Relaxed surfaces of PdZn2O4 (Cmmm)

Miller indices refer to the conventional cell with roughly a = 6.0 Å, b = 8.4 Å, c = 3.0 Å. A slab's termination, or an adsorbate's site, needn't be the most stable one. Unless it was free, the lattice is the bulk crystal's, which may come from another functional.

A (010) slab (16 O, 4 Pd and 8 Zn atoms), relaxed in r2SCAN with the first 14 atoms held:
28
Lattice="3.0179 0 0 0 6.0036 0 0 0 29.5084" pbc="T T F"
O 0 3.002 11.447
Zn 1.509 1.501 11.601
Zn 1.509 4.503 11.601
O 0 0 11.755
Pd 0 0 13.754
O 1.509 1.314 13.754
O 1.509 4.689 13.754
O 0 0 15.754
Zn 1.509 1.501 15.908
Zn 1.509 4.503 15.908
O 0 3.002 16.062
O 1.509 1.688 18.061
Pd 0 3.002 18.061
O 1.509 4.316 18.061
O 1.509 0.193 6.742
Zn 0 1.233 7.131
O 0 3.151 7.404
Zn 1.509 4.451 7.358
O 1.509 1.704 9.507
Pd 0 3.01 9.46
O 1.509 4.334 9.48
O 0 2.989 20.05
Zn 1.509 1.519 20.234
Zn 1.509 4.417 20.287
O 0 5.98 20.37
Pd 0 0.003 22.313
O 1.509 1.286 22.26
O 1.509 4.721 22.298

A (010) slab (32 O, 8 Pd and 16 Zn atoms), relaxed in r2SCAN:
56
Lattice="3.0179 0 0 0 12.0073 0 0 0 31.5081" pbc="T T F"
O 1.509 4.713 7.243
Pd 0 6.004 7.214
O 1.509 7.295 7.243
O 0 0 9.115
O 0 6.004 9.145
Zn 1.509 4.378 9.238
Zn 1.509 7.63 9.238
Zn 1.509 1.31 9.405
O 0 2.889 9.439
O 0 9.119 9.439
Zn 1.509 10.698 9.405
Pd 0 2.96 11.441
O 1.509 4.275 11.386
O 1.509 7.732 11.386
Pd 0 9.047 11.441
O 1.509 1.65 11.51
O 1.509 10.357 11.51
O 0 3.017 13.443
O 0 8.99 13.443
Zn 1.509 1.506 13.643
Zn 1.509 4.505 13.559
Zn 1.509 7.502 13.559
Zn 1.509 10.501 13.643
O 0 6.004 13.71
O 0 0 13.798
O 1.509 4.689 15.722
Pd 0 6.004 15.716
O 1.509 7.318 15.722
Pd 0 0 15.792
O 1.509 1.314 15.786
O 1.509 10.693 15.786
O 0 6.004 17.71
O 0 0 17.798
Zn 1.509 1.498 17.949
Zn 1.509 4.498 17.865
Zn 1.509 7.51 17.865
Zn 1.509 10.509 17.949
O 0 2.986 18.065
O 0 9.021 18.065
O 1.509 4.353 19.998
O 1.509 7.654 19.998
O 1.509 1.728 20.123
Pd 0 3.044 20.067
Pd 0 8.964 20.067
O 1.509 10.279 20.123
O 0 3.115 22.069
Zn 1.509 4.694 22.103
Zn 1.509 7.313 22.103
O 0 8.892 22.069
Zn 1.509 1.626 22.27
Zn 1.509 10.381 22.27
O 0 0 22.363
O 0 6.004 22.394
Pd 0 0 24.294
O 1.509 1.291 24.265
O 1.509 10.716 24.265

A (201) slab (20 O, 5 Pd and 10 Zn atoms), relaxed in r2SCAN:
35
Lattice="6.0555 0 0 -0.0713 6.0551 0 0 0 23.0577" pbc="T T F"
O 4.162 4.53 6.964
Zn 3.225 0.052 7.299
O 4.491 1.81 7.312
Pd 2.933 3.05 7.269
O 1.424 4.344 7.331
O 1.754 1.44 7.365
Zn 5.766 3.45 7.395
O 2.888 2.917 9.194
Zn 4.586 1.5 9.349
O 2.951 0.102 9.423
Pd 1.508 1.485 9.359
O 0.081 2.91 9.424
Zn 1.465 4.561 9.37
O 0.107 0.079 9.52
O 1.381 1.441 11.366
Pd 0 0.001 11.514
Zn 3.028 0.001 11.514
O 4.616 1.392 11.513
Zn -0.035 3.028 11.514
O 1.369 4.664 11.515
O 4.604 4.616 11.662
O 5.878 5.978 13.508
O 5.904 3.146 13.604
O 3.034 5.954 13.605
Zn 4.52 1.496 13.658
Zn 1.399 4.557 13.679
Pd 4.477 4.572 13.669
O 3.097 3.14 13.834
Zn 0.219 2.606 15.633
O 4.561 1.712 15.697
O 1.494 4.247 15.716
O 4.231 4.617 15.663
Zn 2.76 6.005 15.729
Pd 3.052 3.006 15.759
O 1.823 1.527 16.064

A (110) slab (24 O, 6 Pd and 12 Zn atoms), relaxed in r2SCAN:
42
Lattice="5.2499 0 0 0 6.0357 0 0 0 29.0562" pbc="T T F"
Zn 4.207 1.509 7.526
O 0.737 1.509 8.426
O 3.554 0.037 8.51
O 3.554 2.981 8.51
O 0.8 4.527 8.526
Zn 2.626 4.527 9.353
Pd 0.02 3.036 9.57
Pd 0.02 6.018 9.57
Zn 2.676 1.509 9.881
O 4.544 1.509 10.679
O 1.638 3.022 10.739
O 4.547 4.527 10.664
O 1.638 6.031 10.739
Zn 0.995 4.527 12.03
Zn 0.812 1.509 12.093
O 2.558 1.509 13.44
O 0.173 3.021 13.391
O 2.566 4.527 13.448
O 0.173 6.033 13.391
Pd 1.817 0 14.528
Pd 1.817 3.018 14.528
Zn 4.447 4.527 14.479
Zn 4.437 1.509 14.578
O 1.068 1.509 15.608
O 1.076 4.527 15.616
O 3.461 0.003 15.665
O 3.461 3.015 15.665
Zn 2.639 1.509 17.026
Zn 2.822 4.527 16.963
O 1.996 0.004 18.317
O 1.996 3.013 18.317
O 4.337 1.509 18.392
O 4.34 4.527 18.378
Zn 0.958 4.527 19.175
Pd 3.614 0.018 19.487
Pd 3.614 3 19.487
Zn 1.009 1.509 19.703
O 2.834 1.509 20.53
O 0.08 3.054 20.546
O 0.08 5.999 20.546
O 2.897 4.527 20.63
Zn 4.677 4.527 21.53
